Relaxed crystal structures

KYP2S6 (P21), relaxed in r2SCAN:
{"group": "P2_1", "cell": {"a": 6.5, "b": 7.345, "c": 10.111, "beta": 93.53}, "sites": [["K", "2a", 0.1916, 0, 0.0016], ["Y", "2a", 0.2843, 0.2261, 0.4979], ["P", "2a", 0.169, 0.7124, 0.3318], ["P", "2a", 0.2984, 0.4881, 0.2137], ["S", "2a", 0.1021, 0.299, 0.7494], ["S", "2a", 0.0956, 0.2852, 0.2354], ["S", "2a", 0.1272, 0.5933, 0.5119], ["S", "2a", 0.3302, 0.5748, 0.0315], ["S", "2a", 0.3976, 0.9058, 0.3392], ["S", "2a", 0.446, 0.9205, 0.6658]]}

KLaP2S6 (P21), relaxed in r2SCAN:
{"group": "P2_1", "cell": {"a": 6.602, "b": 7.612, "c": 10.004, "beta": 92.01}, "sites": [["K", "2a", 0.1928, 0, 0.001], ["La", "2a", 0.2907, 0.2193, 0.4944], ["P", "2a", 0.1796, 0.7128, 0.326], ["P", "2a", 0.3002, 0.4934, 0.2032], ["S", "2a", 0.0858, 0.2974, 0.7529], ["S", "2a", 0.0958, 0.3, 0.2271], ["S", "2a", 0.15, 0.6056, 0.5124], ["S", "2a", 0.3311, 0.5801, 0.0194], ["S", "2a", 0.4026, 0.9003, 0.3245], ["S", "2a", 0.4435, 0.9237, 0.686]]}

KLaP2S6 (Pc), relaxed in r2SCAN:
{"group": "Pn", "cell": {"a": 6.736, "b": 7.655, "c": 9.457, "beta": 91.88}, "sites": [["K", "2a", 0.951, 0.6425, 0.753], ["La", "2a", 0.0346, 0.8691, 0.2556], ["P", "2a", 0.9349, 0.3557, 0.0686], ["P", "2a", 0.0636, 0.1426, 0.9381], ["S", "2a", 0.9117, 0.2428, 0.2611], ["S", "2a", 0.1145, 0.2371, 0.7439], ["S", "2a", 0.1247, 0.5604, 0.067], ["S", "2a", 0.8425, 0.9621, 0.9476], ["S", "2a", 0.6776, 0.4138, 0.9616], ["S", "2a", 0.3106, 0.044, 0.0374]]}

KAlP2S6 (P312), relaxed in r2SCAN:
{"group": "P312", "cell": {"a": 6.066, "c": 7.795}, "sites": [["K", "1f", "2/3", "1/3", 0.5], ["Al", "1c", "1/3", "2/3", 0], ["P", "2g", 0, 0, 0.1401], ["S", "6l", 0.2987, 0.9535, 0.2054]]}

KLuP2S6 (P312), relaxed in r2SCAN:
{"group": "P312", "cell": {"a": 6.44, "c": 7.63}, "sites": [["K", "1f", "2/3", "1/3", 0.5], ["Lu", "1c", "1/3", "2/3", 0], ["P", "2g", 0, 0, 0.1468], ["S", "6l", 0.2762, 0.9546, 0.2232]]}

KLuP2S6 (Fdd2), relaxed in r2SCAN:
{"group": "Fdd2", "cell": {"a": 9.174, "b": 11.5, "c": 22.418}, "sites": [["K", "8a", 0, 0, 0.667], ["Lu", "8a", 0, 0, 0.1842], ["P", "16b", 0.0998, 0.9414, 0.02], ["S", "16b", 0.1977, 0.98, 0.0987], ["S", "16b", 0.2317, 0.9801, 0.9505], ["S", "16b", 0.0294, 0.7747, 0.013]]}

KAlP2S6 (Fdd2), relaxed in r2SCAN:
{"group": "Fdd2", "cell": {"a": 9.107, "b": 10.991, "c": 20.892}, "sites": [["K", "8a", 0, 0, 0.667], ["Al", "8a", 0, 0, 0.1846], ["P", "16b", 0.1025, 0.9408, 0.021], ["S", "16b", 0.19, 0.9939, 0.1062], ["S", "16b", 0.2431, 0.9708, 0.9479], ["S", "16b", 0.0475, 0.7625, 0.0134]]}

KLuP2S6 (P-1), relaxed in r2SCAN:
{"group": "P-1", "cell": {"a": 6.624, "b": 7.49, "c": 9.106, "alpha": 87.34, "beta": 92.6, "gamma": 90.11}, "sites": [["K", "2i", 0.5308, 0.8798, 0.7521], ["Lu", "2i", 0.0414, 0.6289, 0.2456], ["P", "2i", 0.9378, 0.1074, 0.0665], ["P", "2i", 0.427, 0.3927, 0.566], ["S", "2i", 0.9081, -0.0215, 0.2648], ["S", "2i", 0.1387, 0.3146, 0.055], ["S", "2i", 0.6917, 0.2054, 0.9503], ["S", "2i", 0.351, 0.486, 0.761], ["S", "2i", 0.6544, 0.2124, 0.5767], ["S", "2i", 0.1672, 0.3266, 0.4519]]}

KLuP2S6 (P21), relaxed in r2SCAN:
{"group": "P2_1", "cell": {"a": 6.431, "b": 7.219, "c": 10.251, "beta": 94.7}, "sites": [["K", "2a", 0.1959, 0, 0.0041], ["Lu", "2a", 0.283, 0.2224, 0.4986], ["P", "2a", 0.1627, 0.7078, 0.3339], ["P", "2a", 0.2931, 0.4802, 0.2192], ["S", "2a", 0.114, 0.2949, 0.7461], ["S", "2a", 0.0888, 0.2744, 0.2394], ["S", "2a", 0.1209, 0.584, 0.5105], ["S", "2a", 0.3245, 0.5666, 0.039], ["S", "2a", 0.3956, 0.9034, 0.3442], ["S", "2a", 0.4491, 0.9133, 0.6574]]}
